Relaxed structures from a DFT study of the etch step (*O)2SiF(OH) + HF(g) + NH3(g) → (*O)2SiF2 + H2O(g) + NH3(g) (HF replacing OH, with NH3 as the proton's relay) on amorphous SiO2 with 4.1 OH per nm²

They can include metastable forms and reference structures, such as a clean host or a free molecule. Learned potentials proposed many of the starting structures, and made any amorphous part.

A slab (F2H15NO59Si29), relaxed in r2SCAN+rVV10 with the first 34 atoms held:
106
Lattice="12.0481 0 0 -0.1842 12.0409 0 0 0 25" pbc="T T F"
H 6.495 8.504 6
H 1.397 2.37 6.221
H 5.891 4.253 6.189
H 11.44 11.547 6.235
O 0.269 11.591 6.618
O 0.771 2.226 6.933
O 8.161 3.645 7.092
H 10.633 4.226 7.212
Si 6.606 3.958 7.436
Si 6.571 8.685 7.449
Si 0.771 0.764 7.654
O 7.192 10.182 7.744
H 2.94 4.14 7.884
Si 9.444 3.98 8.027
O 5.941 2.668 8.148
O 7.549 7.546 8.092
O 5.076 8.57 8.086
O 2.237 0.405 8.21
O 6.488 5.182 8.481
O 9.145 0.083 8.704
O 11.695 0.874 8.784
O 9.067 5.368 8.81
O 3.884 10.753 8.875
O 9.703 2.679 8.951
Si 7.654 6.183 8.968
Si 7.948 10.878 9.001
Si 3.326 0.06 9.347
Si 10.2 1.178 9.301
Si 4.285 9.267 9.312
O 8.806 9.659 9.647
O 2.968 8.441 9.835
O 6.863 11.426 10.101
O 5.329 9.28 10.562
O 2.308 11.819 10.685
Si 3.015 4.287 9.324
O 3.022 5.884 9.451
O 4.473 1.163 9.662
Si 5.364 2.515 9.662
O 4.381 3.743 9.99
O 1.804 3.567 10.128
O 7.334 6.422 10.542
Si 2.858 7.015 10.558
O 6.551 2.652 10.763
O 10.346 1.096 10.904
O 1.405 6.776 11.246
Si 9.199 9.501 11.215
O 10.679 10.033 11.496
Si 1.316 3.287 11.649
O 11.747 3.263 11.551
O 4.135 7.028 11.572
O 9.025 7.98 11.704
Si 7.096 11.495 11.72
O 9.058 3.184 11.782
Si 10.464 2.356 11.926
Si 4.965 8.398 11.914
O 7.932 0.883 12.022
Si 7.608 2.458 11.975
Si 7.685 7.107 11.953
Si 2.004 0.27 12.14
O 8.165 10.362 12.097
O 1.97 1.904 12.213
O 0.324 11.795 12.362
O 6.41 7.97 12.505
O 1.746 4.555 12.6
Si 1.182 6.081 12.695
Si 11.394 10.614 12.824
O 5.871 11.322 12.77
O 3.987 9.235 12.881
O 8.045 6.091 13.165
O 11.71 6.037 13.286
O 2.733 11.582 13.263
O 10.744 1.841 13.421
O 0.161 9.333 13.398
O 7.064 2.841 13.452
O 1.907 7.156 13.691
O 10.354 11.271 13.883
Si 3.346 10.253 13.97
Si 1.101 8.422 14.347
Si 5.917 11.368 14.428
Si 10.241 0.729 14.493
O 8.672 1.036 14.708
Si 8.374 6.516 14.688
Si 7.338 1.95 14.807
H 7.637 8.806 14.834
O 6.15 0.854 14.939
Si 11.453 6.213 14.899
O 2.244 9.444 14.872
O 4.526 10.728 14.946
O 8.254 8.07 15.04
O 7.128 10.453 14.986
O 9.866 6.119 15.151
O 0.045 7.67 15.368
F 7.397 5.669 15.613
H 7.842 10.83 15.562
H 11.946 4.183 15.741
O 11.099 1 15.838
O 0.176 5.102 15.777
H 7.249 3.856 15.971
O 7.389 2.911 16.09
H 10.706 0.51 16.574
F 9.087 11.156 16.594
H 9.31 8.396 16.657
H 10.898 8.779 16.731
H 9.588 10.12 16.892
N 9.989 8.991 17.136
H 10.003 8.78 18.126

A slab (F2H15NO59Si29), relaxed in r2SCAN+rVV10 with the first 34 atoms held:
106
Lattice="12.0481 0 0 -0.1842 12.0409 0 0 0 25" pbc="T T F"
H 6.495 8.504 6
H 1.397 2.37 6.221
H 5.891 4.253 6.189
H 11.44 11.547 6.235
O 0.269 11.591 6.618
O 0.771 2.226 6.933
O 8.161 3.645 7.092
H 10.633 4.226 7.212
Si 6.606 3.958 7.436
Si 6.571 8.685 7.449
Si 0.771 0.764 7.654
O 7.192 10.182 7.744
H 2.94 4.14 7.884
Si 9.444 3.98 8.027
O 5.941 2.668 8.148
O 7.549 7.546 8.092
O 5.076 8.57 8.086
O 2.237 0.405 8.21
O 6.488 5.182 8.481
O 9.145 0.083 8.704
O 11.695 0.874 8.784
O 9.067 5.368 8.81
O 3.884 10.753 8.875
O 9.703 2.679 8.951
Si 7.654 6.183 8.968
Si 7.948 10.878 9.001
Si 3.326 0.06 9.347
Si 10.2 1.178 9.301
Si 4.285 9.267 9.312
O 8.806 9.659 9.647
O 2.968 8.441 9.835
O 6.863 11.426 10.101
O 5.329 9.28 10.562
O 2.308 11.819 10.685
Si 3.008 4.296 9.33
O 3.005 5.892 9.473
O 4.471 1.165 9.66
Si 5.359 2.519 9.663
O 4.377 3.748 9.986
O 1.799 3.586 10.145
O 7.303 6.464 10.517
Si 2.85 7.025 10.581
O 6.531 2.643 10.788
O 10.354 1.093 10.9
Si 9.181 9.484 11.225
O 1.412 6.794 11.3
O 10.662 10.009 11.513
O 11.738 3.279 11.562
O 4.129 7.042 11.59
O 9.054 3.178 11.747
Si 1.306 3.307 11.667
O 8.993 7.971 11.747
Si 7.09 11.505 11.709
Si 10.462 2.356 11.919
Si 4.965 8.409 11.925
O 7.955 0.877 12.02
Si 7.615 2.45 11.976
Si 7.648 7.09 11.956
Si 2.002 0.284 12.135
O 8.154 10.366 12.111
O 1.962 1.916 12.213
O 0.32 11.801 12.337
O 6.401 7.968 12.523
O 1.732 4.565 12.634
O 5.85 11.369 12.738
Si 1.201 6.103 12.758
Si 11.437 10.586 12.807
O 3.994 9.27 12.881
O 7.94 5.933 13.034
O 0.268 9.326 13.315
O 2.734 11.613 13.266
O 10.739 1.801 13.397
O 11.737 6.082 13.365
O 7.122 2.803 13.484
O 1.952 7.163 13.75
O 10.423 11.218 13.92
Si 3.362 10.291 13.973
F 9.45 4.281 14.312
Si 1.157 8.464 14.36
Si 5.927 11.354 14.397
Si 10.315 0.69 14.493
Si 8.616 5.631 14.451
H 7.957 10.41 14.484
O 8.732 0.93 14.735
Si 7.415 1.872 14.81
O 6.187 0.835 14.937
Si 11.309 6.477 14.9
O 9.707 6.761 14.867
O 2.28 9.491 14.893
O 7.101 10.381 14.922
O 4.537 10.765 14.955
O 0.078 7.803 15.391
O 7.585 5.471 15.683
H 7.298 4.538 15.83
O 11.138 0.866 15.862
H 11.247 4.453 15.917
O 11.655 5.329 15.993
O 7.517 2.849 16.101
H 10.856 1.628 16.399
H 8.442 2.876 16.475
F 9.948 3.124 16.938
H 8.693 5.656 17.332
H 9.694 4.245 17.556
H 10.273 5.867 17.812
N 9.441 5.296 17.938
H 9.146 5.308 18.907

A slab (F2H15NO59Si29), relaxed in r2SCAN+rVV10 with the first 34 atoms held:
106
Lattice="12.0481 0 0 -0.1842 12.0409 0 0 0 25" pbc="T T F"
H 6.495 8.504 6
H 1.397 2.37 6.221
H 5.891 4.253 6.189
H 11.44 11.547 6.235
O 0.269 11.591 6.618
O 0.771 2.226 6.933
O 8.161 3.645 7.092
H 10.633 4.226 7.212
Si 6.606 3.958 7.436
Si 6.571 8.685 7.449
Si 0.771 0.764 7.654
O 7.192 10.182 7.744
H 2.94 4.14 7.884
Si 9.444 3.98 8.027
O 5.941 2.668 8.148
O 7.549 7.546 8.092
O 5.076 8.57 8.086
O 2.237 0.405 8.21
O 6.488 5.182 8.481
O 9.145 0.083 8.704
O 11.695 0.874 8.784
O 9.067 5.368 8.81
O 3.884 10.753 8.875
O 9.703 2.679 8.951
Si 7.654 6.183 8.968
Si 7.948 10.878 9.001
Si 3.326 0.06 9.347
Si 10.2 1.178 9.301
Si 4.285 9.267 9.312
O 8.806 9.659 9.647
O 2.968 8.441 9.835
O 6.863 11.426 10.101
O 5.329 9.28 10.562
O 2.308 11.819 10.685
Si 3.01 4.29 9.332
O 2.99 5.887 9.47
O 4.47 1.167 9.66
Si 5.367 2.517 9.672
O 4.386 3.752 9.984
O 1.809 3.576 10.156
O 7.315 6.413 10.537
Si 2.84 7.022 10.577
O 6.525 2.628 10.818
O 10.348 1.088 10.901
Si 9.203 9.477 11.214
O 1.401 6.801 11.296
O 10.696 9.975 11.505
O 11.73 3.267 11.552
O 4.129 7.028 11.579
Si 1.298 3.3 11.671
O 8.997 7.961 11.706
Si 7.11 11.491 11.706
O 9.045 3.18 11.761
Si 10.449 2.356 11.914
Si 4.955 8.404 11.906
O 7.955 0.865 12.045
Si 7.611 2.442 12.017
Si 7.65 7.094 11.953
Si 2.011 0.274 12.145
O 8.189 10.368 12.098
O 1.948 1.907 12.224
O 0.338 11.769 12.371
O 6.4 7.998 12.486
O 1.692 4.569 12.637
O 5.864 11.308 12.724
Si 1.169 6.111 12.753
Si 11.438 10.556 12.817
O 3.967 9.244 12.86
O 7.935 6.082 13.181
O 2.763 11.608 13.271
O 10.711 1.817 13.404
O 11.712 6.148 13.363
O 0.25 9.301 13.371
O 7.169 2.781 13.534
O 1.979 7.146 13.736
O 10.379 11.203 13.88
Si 3.374 10.271 13.965
Si 1.177 8.436 14.383
Si 5.952 11.314 14.376
Si 10.325 0.674 14.478
Si 8.235 6.576 14.703
H 8.053 10.623 14.713
O 8.769 0.922 14.83
O 9.722 7.204 14.764
O 6.232 0.772 14.913
Si 7.428 1.869 14.886
H 3.809 6.493 14.942
Si 11.204 6.573 14.873
O 2.305 9.469 14.897
O 7.152 10.326 14.886
O 4.586 10.677 14.936
H 7.175 8.557 15.117
O 7.152 7.597 15.305
O 0.168 7.732 15.439
H 5.257 7.024 15.544
F 8.224 5.293 15.617
N 4.451 6.429 15.726
O 11.285 0.745 15.772
O 11.231 5.285 15.846
H 4.94 5.127 15.976
O 7.509 2.753 16.204
F 5.324 4.175 16.179
H 10.389 4.951 16.169
H 11.274 1.529 16.324
H 6.786 3.41 16.311
H 3.972 6.796 16.541

A slab (F2H10O58Si29), relaxed in r2SCAN+rVV10 with the first 34 atoms held:
99
Lattice="12.0481 0 0 -0.1842 12.0409 0 0 0 25" pbc="T T F"
H 6.495 8.504 6
H 1.397 2.37 6.221
H 5.891 4.253 6.189
H 11.44 11.547 6.235
O 0.269 11.591 6.618
O 0.771 2.226 6.933
O 8.161 3.645 7.092
H 10.633 4.226 7.212
Si 6.606 3.958 7.436
Si 6.571 8.685 7.449
Si 0.771 0.764 7.654
O 7.192 10.182 7.744
H 2.94 4.14 7.884
Si 9.444 3.98 8.027
O 5.941 2.668 8.148
O 7.549 7.546 8.092
O 5.076 8.57 8.086
O 2.237 0.405 8.21
O 6.488 5.182 8.481
O 9.145 0.083 8.704
O 11.695 0.874 8.784
O 9.067 5.368 8.81
O 3.884 10.753 8.875
O 9.703 2.679 8.951
Si 7.654 6.183 8.968
Si 7.948 10.878 9.001
Si 3.326 0.06 9.347
Si 10.2 1.178 9.301
Si 4.285 9.267 9.312
O 8.806 9.659 9.647
O 2.968 8.441 9.835
O 6.863 11.426 10.101
O 5.329 9.28 10.562
O 2.308 11.819 10.685
Si 3.008 4.296 9.331
O 3.001 5.891 9.473
O 4.47 1.165 9.658
Si 5.36 2.517 9.665
O 4.38 3.749 9.986
O 1.8 3.59 10.149
O 7.311 6.461 10.518
Si 2.848 7.025 10.581
O 6.529 2.628 10.796
O 10.344 1.094 10.901
Si 9.191 9.488 11.219
O 1.408 6.801 11.299
O 10.672 10.02 11.495
O 11.731 3.279 11.555
O 4.132 7.036 11.585
Si 1.3 3.311 11.669
O 9.006 7.975 11.744
Si 7.091 11.499 11.708
O 9.042 3.179 11.756
Si 10.453 2.361 11.916
Si 4.969 8.403 11.923
Si 7.605 2.445 11.996
Si 7.663 7.093 11.951
Si 2.007 0.288 12.138
O 7.947 0.87 12.054
O 8.161 10.364 12.104
O 1.96 1.921 12.214
O 0.321 11.813 12.357
O 6.406 7.954 12.521
O 1.71 4.575 12.636
O 5.845 11.334 12.721
Si 1.181 6.115 12.757
Si 11.419 10.604 12.804
O 3.988 9.258 12.874
O 7.993 5.935 13.025
O 0.239 9.345 13.331
O 2.75 11.617 13.26
O 10.724 1.816 13.397
O 11.716 6.108 13.367
O 7.111 2.813 13.498
O 1.933 7.176 13.75
O 10.357 11.234 13.877
Si 3.373 10.289 13.966
Si 1.147 8.486 14.361
H 7.975 10.364 14.42
Si 5.948 11.322 14.381
Si 10.296 0.701 14.484
F 9.318 4.225 14.46
Si 8.623 5.638 14.458
O 8.751 1.018 14.831
Si 7.384 1.902 14.849
O 6.209 0.799 14.907
Si 11.34 6.478 14.926
O 9.73 6.704 14.931
O 2.278 9.505 14.883
O 7.135 10.358 14.888
O 4.559 10.735 14.946
O 0.081 7.827 15.406
F 7.461 5.589 15.525
O 11.236 0.772 15.794
O 11.737 5.246 15.901
H 7.083 3.738 16.109
O 7.359 2.821 16.165
H 11.176 1.555 16.344
H 0.265 5.442 16.641

A slab (F2H10O58Si29), relaxed in r2SCAN+rVV10 with the first 34 atoms held:
99
Lattice="12.0481 0 0 -0.1842 12.0409 0 0 0 25" pbc="T T F"
H 6.495 8.504 6
H 1.397 2.37 6.221
H 5.891 4.253 6.189
H 11.44 11.547 6.235
O 0.269 11.591 6.618
O 0.771 2.226 6.933
O 8.161 3.645 7.092
H 10.633 4.226 7.212
Si 6.606 3.958 7.436
Si 6.571 8.685 7.449
Si 0.771 0.764 7.654
O 7.192 10.182 7.744
H 2.94 4.14 7.884
Si 9.444 3.98 8.027
O 5.941 2.668 8.148
O 7.549 7.546 8.092
O 5.076 8.57 8.086
O 2.237 0.405 8.21
O 6.488 5.182 8.481
O 9.145 0.083 8.704
O 11.695 0.874 8.784
O 9.067 5.368 8.81
O 3.884 10.753 8.875
O 9.703 2.679 8.951
Si 7.654 6.183 8.968
Si 7.948 10.878 9.001
Si 3.326 0.06 9.347
Si 10.2 1.178 9.301
Si 4.285 9.267 9.312
O 8.806 9.659 9.647
O 2.968 8.441 9.835
O 6.863 11.426 10.101
O 5.329 9.28 10.562
O 2.308 11.819 10.685
Si 3.008 4.296 9.331
O 3.001 5.892 9.472
O 4.47 1.165 9.658
Si 5.36 2.517 9.665
O 4.379 3.749 9.986
O 1.799 3.59 10.149
O 7.311 6.461 10.519
Si 2.848 7.025 10.58
O 6.529 2.629 10.796
O 10.344 1.094 10.901
Si 9.191 9.489 11.219
O 1.408 6.801 11.298
O 10.672 10.021 11.496
O 11.73 3.278 11.555
O 4.132 7.036 11.585
Si 1.299 3.311 11.669
O 9.006 7.976 11.743
Si 7.091 11.499 11.708
O 9.041 3.179 11.757
Si 10.452 2.361 11.916
Si 4.969 8.403 11.922
Si 7.605 2.445 11.996
Si 7.664 7.093 11.951
Si 2.007 0.288 12.138
O 7.946 0.871 12.054
O 8.161 10.365 12.104
O 1.961 1.921 12.213
O 0.322 11.812 12.358
O 6.406 7.953 12.521
O 1.709 4.575 12.637
O 5.845 11.332 12.722
Si 1.18 6.115 12.756
Si 11.419 10.604 12.805
O 3.988 9.257 12.873
O 7.994 5.936 13.025
O 0.237 9.344 13.333
O 2.751 11.617 13.26
O 10.722 1.817 13.397
O 11.715 6.111 13.366
O 7.11 2.814 13.497
O 1.934 7.175 13.748
O 10.358 11.235 13.878
Si 3.373 10.289 13.966
Si 1.147 8.484 14.361
H 7.985 10.383 14.448
Si 5.947 11.321 14.382
Si 10.294 0.702 14.484
F 9.316 4.223 14.462
Si 8.623 5.637 14.458
O 8.749 1.017 14.829
Si 7.382 1.902 14.848
O 6.208 0.798 14.906
Si 11.341 6.476 14.927
O 9.731 6.7 14.933
O 2.277 9.504 14.882
O 7.132 10.355 14.891
O 4.559 10.733 14.946
O 0.083 7.824 15.407
F 7.46 5.588 15.524
O 11.231 0.773 15.797
O 11.73 5.245 15.904
H 7.09 3.739 16.109
O 7.356 2.819 16.166
H 11.152 1.545 16.361
H 0.313 5.422 16.604
